Relaxed surfaces of GeLi2Mn2O5 (Cmc21)

Miller indices refer to the conventional cell with roughly a = 16.4 Å, b = 5.6 Å, c = 5.0 Å. A slab's termination, or an adsorbate's site, needn't be the most stable one. Unless it was free, the lattice is the bulk crystal's, which may come from another functional.

A (001) slab (8 Ge, 16 Li, 16 Mn and 40 O atoms), relaxed in r2SCAN with the first 40 atoms held:
80
Lattice="5.5501 0 0 2.7751 8.3232 0 0 0 32.4386" pbc="T T F"
Li 3.491 1.677 12.111
Li 6.266 6.646 12.111
Ge 0.807 0 12.184
Mn 6.339 3.352 12.179
Mn 3.564 4.972 12.179
O 4.375 3.226 12.614
O 7.15 5.098 12.614
O 1.628 1.442 12.658
O 4.403 6.882 12.658
O 4.67 0 12.862
Li 1.701 1.681 14.613
Mn 4.427 3.344 14.648
Mn 7.202 4.98 14.648
Li 4.476 6.642 14.613
Ge 4.381 0 14.653
O 3.56 1.441 15.127
O 6.352 3.225 15.117
O 3.577 5.098 15.117
O 6.335 6.882 15.127
O 0.504 0 15.357
Li 3.413 1.677 17.082
Mn 6.26 3.352 17.149
Mn 3.485 4.972 17.149
Li 6.188 6.646 17.082
Ge 0.729 0 17.155
O 1.55 1.442 17.629
O 4.297 3.226 17.585
O 7.072 5.098 17.585
O 4.325 6.882 17.629
O 4.591 0 17.832
Ge 4.303 0 19.624
Li 1.623 1.681 19.584
Mn 4.348 3.344 19.618
Mn 7.124 4.98 19.618
Li 4.398 6.642 19.584
O 3.482 1.441 20.098
O 6.274 3.225 20.088
O 3.499 5.098 20.088
O 6.257 6.882 20.098
O 0.426 0 20.328
Ge 0.896 0 6.825
Li 3.608 1.63 7.42
Li 6.383 6.694 7.419
O 1.722 1.41 7.703
O 4.49 3.26 7.713
Mn 6.496 3.264 7.663
O 1.715 5.064 7.713
Mn 3.722 5.06 7.663
O 4.498 6.914 7.702
O 4.689 0 7.918
Li 1.758 1.534 9.648
Li 4.533 6.79 9.648
Ge 4.475 0 9.657
Mn 4.454 3.285 9.8
Mn 1.68 5.039 9.801
O 6.447 3.203 10.077
O 3.673 5.122 10.078
O 3.632 1.424 10.203
O 6.407 6.899 10.204
O 0.587 0.001 10.403
Li 3.339 1.603 21.939
Li 6.114 6.72 21.939
O 4.223 3.275 22.091
Mn 6.267 3.292 22.058
Mn 3.492 5.031 22.058
O 6.998 5.048 22.091
Ge 0.59 0 22.163
O 1.491 1.479 22.298
O 4.266 6.844 22.298
O 4.362 0 22.49
O 6.233 3.305 23.997
O 3.458 5.018 23.997
Ge 4.292 0 24.349
Li 1.559 1.606 24.349
Mn 4.251 3.229 24.252
Mn 7.026 5.094 24.252
Li 4.334 6.718 24.349
O 0.487 0 24.422
O 3.455 1.465 24.746
O 6.231 6.858 24.746

A (100) slab (8 Ge, 16 Li, 16 Mn and 40 O atoms), relaxed in r2SCAN:
80
Lattice="5.5501 0 0 0.1566 9.9417 0 0 0 29.3064" pbc="T T F"
Mn 0.759 0.196 7.244
O 1.094 2.054 7.213
Mn 4.814 2.587 7.231
O 4.587 4.493 7.228
Mn 0.837 5.166 7.244
O 1.172 7.025 7.213
Mn 4.892 7.557 7.231
O 4.666 9.464 7.228
Li 3.597 0.095 8.724
Li 1.995 2.601 8.723
Li 3.675 5.066 8.724
Li 2.073 7.572 8.723
O 3.819 2.034 9.041
O 1.828 4.524 9.03
O 3.897 7.005 9.041
O 1.906 9.495 9.03
O 0.734 1.794 10.513
Ge 4.616 2.498 10.505
O 4.901 4.288 10.51
Ge 1.036 4.968 10.502
O 0.813 6.765 10.513
Ge 4.694 7.468 10.505
O 4.979 9.258 10.51
Ge 1.114 9.939 10.502
O 3.782 2.015 11.935
O 1.87 4.483 11.93
O 3.861 6.986 11.935
O 1.949 9.454 11.93
Li 3.652 0.062 12.165
Li 1.927 2.529 12.169
Li 3.731 5.032 12.165
Li 2.005 7.5 12.169
O 1.031 2.025 13.717
O 4.613 4.529 13.718
O 1.11 6.995 13.717
O 4.691 9.5 13.718
Mn 4.656 2.495 13.836
Mn 1.026 4.964 13.843
Mn 4.734 7.466 13.836
Mn 1.105 9.935 13.843
Mn 1.881 2.495 15.47
Mn 3.801 4.964 15.464
Mn 1.959 7.466 15.47
Mn 3.88 9.935 15.464
O 3.806 2.025 15.59
O 1.838 4.529 15.589
O 3.885 6.995 15.59
O 1.916 9.5 15.589
Li 0.877 0.062 17.142
Li 4.702 2.529 17.137
Li 0.956 5.032 17.142
Li 4.78 7.5 17.137
O 1.007 2.015 17.371
O 4.646 4.483 17.377
O 1.086 6.986 17.371
O 4.724 9.454 17.377
O 3.51 1.794 18.793
Ge 1.841 2.498 18.802
O 2.126 4.288 18.796
Ge 3.811 4.968 18.804
O 3.588 6.765 18.793
Ge 1.919 7.468 18.802
O 2.204 9.258 18.796
Ge 3.889 9.939 18.804
O 1.044 2.034 20.266
O 4.603 4.524 20.276
O 1.122 7.005 20.266
O 4.681 9.495 20.276
Li 0.822 0.095 20.582
Li 4.77 2.601 20.584
Li 0.9 5.066 20.582
Li 4.848 7.572 20.584
Mn 3.534 0.196 22.062
O 3.869 2.054 22.093
Mn 2.039 2.587 22.076
O 1.812 4.493 22.078
Mn 3.612 5.166 22.062
O 3.947 7.025 22.093
Mn 2.117 7.557 22.076
O 1.891 9.464 22.078

A (001) slab (8 Ge, 16 Li, 16 Mn and 40 O atoms), relaxed in r2SCAN with the first 40 atoms held:
80
Lattice="5.5501 0 0 2.7751 8.3232 0 0 0 32.412" pbc="T T F"
Li 1.779 1.681 12.111
Mn 4.505 3.344 12.146
Mn 1.73 4.98 12.146
Li 4.555 6.642 12.111
Ge 4.46 0 12.151
O 3.638 1.441 12.625
O 6.431 3.225 12.615
O 3.656 5.098 12.615
O 6.413 6.882 12.625
O 0.582 0 12.855
Li 3.491 1.677 14.58
Mn 6.339 3.352 14.647
Mn 3.564 4.972 14.647
Li 6.266 6.646 14.58
Ge 0.807 0 14.653
O 1.628 1.442 15.127
O 4.375 3.226 15.083
O 7.15 5.098 15.083
O 4.403 6.882 15.127
O 4.67 0 15.33
Ge 4.381 0 17.122
Li 1.701 1.681 17.082
Mn 4.427 3.344 17.116
Mn 7.202 4.98 17.116
Li 4.476 6.642 17.082
O 3.56 1.441 17.596
O 6.352 3.225 17.586
O 3.577 5.098 17.586
O 6.335 6.882 17.596
O 0.504 0 17.826
Ge 0.729 0 19.624
Li 3.413 1.677 19.55
Mn 6.26 3.352 19.618
Mn 3.485 4.972 19.618
Li 6.188 6.646 19.55
O 1.55 1.442 20.098
O 4.297 3.226 20.053
O 7.072 5.098 20.053
O 4.325 6.882 20.098
O 4.591 0 20.301
Ge 4.517 0.002 6.799
Li 1.818 1.637 7.418
Li 4.592 6.689 7.417
Mn 4.558 3.219 7.644
Mn 1.781 5.106 7.64
O 3.694 1.407 7.683
O 6.532 3.286 7.719
O 3.757 5.038 7.714
O 6.469 6.918 7.681
O 0.703 0.001 7.903
Li 3.591 1.538 9.623
Li 6.366 6.785 9.622
Ge 3.64 8.322 9.649
Mn 6.493 3.304 9.804
Mn 3.717 5.018 9.798
O 4.475 3.192 10.046
O 7.25 5.131 10.045
O 1.711 1.421 10.196
O 4.486 6.9 10.194
O 4.741 0 10.377
Li 1.651 1.602 21.94
Li 4.426 6.721 21.94
Mn 4.29 3.287 22.03
Mn 7.065 5.036 22.031
Ge 4.398 0 22.127
O 6.296 3.27 22.066
O 3.521 5.053 22.066
O 3.501 1.476 22.278
O 6.276 6.847 22.278
O 0.617 0 22.48
O 4.292 3.307 23.966
O 7.066 5.017 23.967
Mn 6.28 3.235 24.234
Mn 3.505 5.089 24.234
Ge 0.676 0 24.342
Li 3.419 1.602 24.325
Li 6.194 6.721 24.326
O 4.487 0 24.433
O 1.517 1.468 24.723
O 4.292 6.856 24.723

A (110) slab (8 Ge, 16 Li, 16 Mn and 40 O atoms), relaxed in r2SCAN with the first 32 atoms held:
80
Lattice="8.7736 0 0 0.0495 9.9428 0 0 0 24.211" pbc="T T F"
O 8.565 3.151 10.15
O 8.589 8.123 10.15
Ge 8.494 4.946 10.391
Ge 8.518 9.917 10.391
O 6.842 0.444 10.72
Li 6.591 2.398 10.743
O 6.866 5.415 10.72
Li 6.616 7.37 10.743
O 2.756 2.892 11.449
Mn 2.905 4.925 11.433
O 2.781 7.863 11.449
Mn 2.93 9.896 11.433
O 0.803 0.43 11.632
O 0.828 5.401 11.632
Li 1.007 2.382 11.806
Li 1.032 7.354 11.806
Li 6.054 4.842 12.405
Li 6.079 9.814 12.405
O 6.231 2.885 12.59
O 6.255 7.857 12.59
O 4.28 0.369 12.761
Mn 4.152 2.402 12.803
O 4.305 5.34 12.761
Mn 4.177 7.374 12.803
O 0.192 2.872 13.501
Li 0.462 4.827 13.465
O 0.217 7.843 13.501
Li 0.487 9.798 13.465
Ge 7.338 2.393 13.818
Ge 7.363 7.364 13.818
O 7.247 0.597 14.064
O 7.272 5.568 14.064
Li 7.732 4.843 7.242
Li 7.757 9.814 7.242
O 6.042 0.481 7.45
O 7.999 2.974 7.353
O 6.067 5.452 7.45
O 8.024 7.945 7.353
Mn 6.039 2.387 7.617
Mn 6.064 7.358 7.617
O 1.979 2.962 8.286
O 2.004 7.933 8.286
Li 2.186 4.838 8.356
Li 2.211 9.81 8.356
Ge 0.357 2.483 8.548
Ge 0.381 7.455 8.548
O 0.26 0.67 8.792
O 0.285 5.641 8.792
Mn 5.332 4.962 9.229
Mn 5.357 9.933 9.229
O 5.413 2.939 9.371
O 5.438 7.911 9.371
O 3.405 0.416 9.548
O 3.43 5.387 9.548
Mn 3.482 2.445 9.647
Mn 3.507 7.416 9.647
Mn 3.561 4.874 14.58
Mn 3.586 9.845 14.58
O 3.614 2.844 14.663
O 3.639 7.815 14.663
O 1.623 0.353 14.846
O 1.647 5.325 14.846
Mn 1.704 2.369 15.024
Mn 1.729 7.34 15.024
O 6.768 3.067 15.421
O 6.793 8.038 15.421
Ge 6.697 4.88 15.657
Ge 6.722 9.851 15.657
Li 4.866 2.282 15.84
Li 4.891 7.254 15.84
O 5.058 0.407 15.932
O 5.083 5.379 15.932
Mn 1.002 4.62 16.553
Mn 1.027 9.591 16.553
O 0.973 2.753 16.796
O 0.998 7.725 16.796
O 7.825 0.336 16.857
O 7.85 5.307 16.857
Li 8.069 2.19 16.995
Li 8.094 7.161 16.995

A (010) slab (16 Ge, 32 Li, 32 Mn and 80 O atoms), relaxed in r2SCAN with the first 80 atoms held:
160
Lattice="9.9429 0 0 0 16.6464 0 0 0 26.4035" pbc="T T F"
O 0.434 1.442 10.835
O 5.405 1.442 10.835
O 0.39 5.098 10.807
O 5.361 5.098 10.807
Ge 2.429 8.323 10.845
Ge 7.401 8.323 10.845
O 0.39 11.549 10.807
O 5.361 11.549 10.807
O 0.434 15.205 10.835
O 5.405 15.205 10.835
Li 2.387 1.681 10.939
Li 7.359 1.681 10.939
Mn 2.423 4.98 10.89
Mn 7.394 4.98 10.89
Mn 2.423 11.667 10.89
Mn 7.394 11.667 10.89
Li 2.387 14.965 10.939
Li 7.359 14.965 10.939
O 0.633 8.323 11.105
O 5.605 8.323 11.105
O 3.106 8.323 12.529
O 8.078 8.323 12.529
Li 4.829 1.677 12.689
Li 9.8 1.677 12.689
Li 4.829 14.969 12.689
Li 9.8 14.969 12.689
O 2.872 1.441 12.806
O 7.844 1.441 12.806
Mn 4.895 4.972 12.763
Mn 9.867 4.972 12.763
O 2.862 5.098 12.823
O 7.833 5.098 12.823
Ge 4.901 8.323 12.782
Ge 9.872 8.323 12.782
O 2.862 11.548 12.823
O 7.833 11.548 12.823
Mn 4.895 11.675 12.763
Mn 9.867 11.675 12.763
O 2.872 15.205 12.806
O 7.844 15.205 12.806
Ge 2.385 0 13.62
Ge 7.357 0 13.62
O 0.346 3.226 13.582
O 5.318 3.226 13.582
O 0.39 6.882 13.61
O 5.362 6.882 13.61
O 0.39 9.765 13.61
O 5.362 9.765 13.61
O 0.346 13.421 13.582
O 5.318 13.421 13.582
Mn 2.379 3.344 13.665
Mn 7.351 3.344 13.665
Li 2.344 6.642 13.714
Li 7.315 6.642 13.714
Li 2.344 10.005 13.714
Li 7.315 10.005 13.714
Mn 2.379 13.303 13.665
Mn 7.351 13.303 13.665
O 0.589 0 13.88
O 5.561 0 13.88
O 3.063 0 15.303
O 8.034 0 15.303
Mn 4.852 3.352 15.538
Mn 9.823 3.352 15.538
Li 4.785 6.646 15.464
Li 9.757 6.646 15.464
Li 4.785 10 15.464
Li 9.757 10 15.464
Mn 4.852 13.295 15.538
Mn 9.823 13.295 15.538
Ge 4.857 0 15.557
Ge 9.829 0 15.557
O 2.818 3.225 15.598
O 7.79 3.225 15.598
O 2.829 6.882 15.581
O 7.8 6.882 15.581
O 2.829 9.765 15.581
O 7.8 9.765 15.581
O 2.818 13.421 15.598
O 7.79 13.421 15.598
O 2.975 1.451 7.308
O 7.947 1.451 7.308
Li 4.843 1.737 7.287
Li 9.815 1.737 7.287
Li 4.843 14.91 7.287
Li 9.815 14.91 7.287
O 2.975 15.195 7.308
O 7.947 15.195 7.308
O 0.469 3.263 8.002
O 5.44 3.263 8.002
O 0.469 13.384 8.002
O 5.44 13.384 8.002
Ge 2.48 0 8.077
Ge 7.452 0 8.077
Mn 2.373 3.23 8.162
Mn 7.344 3.23 8.162
Mn 2.373 13.416 8.162
Mn 7.344 13.416 8.162
O 0.667 0 8.319
O 5.639 0 8.319
O 3.14 0 9.783
O 8.112 0 9.783
Mn 4.952 3.375 9.927
Mn 9.924 3.375 9.927
Mn 4.952 13.272 9.927
Mn 9.924 13.272 9.927
Ge 4.939 0 10.013
Ge 9.91 0 10.013
O 2.93 3.24 10.023
O 7.901 3.24 10.023
O 2.93 13.406 10.023
O 7.901 13.406 10.023
Li 4.79 6.641 10.065
Li 9.761 6.641 10.065
O 2.914 6.863 10.086
O 7.886 6.863 10.086
O 2.914 9.784 10.086
O 7.886 9.784 10.086
Li 4.79 10.005 10.065
Li 9.761 10.005 10.065
O 0.366 1.46 16.322
O 5.338 1.46 16.322
Li 2.243 1.674 16.323
Li 7.214 1.674 16.323
Li 2.243 14.973 16.323
Li 7.214 14.973 16.323
O 0.366 15.186 16.322
O 5.338 15.186 16.322
O 0.317 5.086 16.387
O 5.289 5.086 16.387
Ge 2.318 8.323 16.377
Ge 7.29 8.323 16.377
O 0.317 11.56 16.387
O 5.288 11.56 16.387
Mn 2.332 4.94 16.518
Mn 7.303 4.94 16.518
Mn 2.332 11.706 16.518
Mn 7.303 11.706 16.518
O 0.518 8.323 16.619
O 5.489 8.323 16.619
O 2.977 8.323 18.086
O 7.948 8.323 18.086
Mn 4.571 5.117 18.205
Mn 9.543 5.117 18.205
Mn 4.571 11.529 18.205
Mn 9.543 11.529 18.205
Ge 4.788 8.323 18.314
Ge 9.759 8.323 18.314
O 2.705 5.068 18.436
O 7.677 5.068 18.437
O 2.705 11.579 18.437
O 7.677 11.579 18.436
Li 2.133 6.604 19.135
Li 7.104 6.603 19.135
O 0.276 6.864 19.089
O 5.248 6.864 19.089
O 0.276 9.782 19.089
O 5.248 9.782 19.089
Li 2.133 10.043 19.135
Li 7.104 10.043 19.135
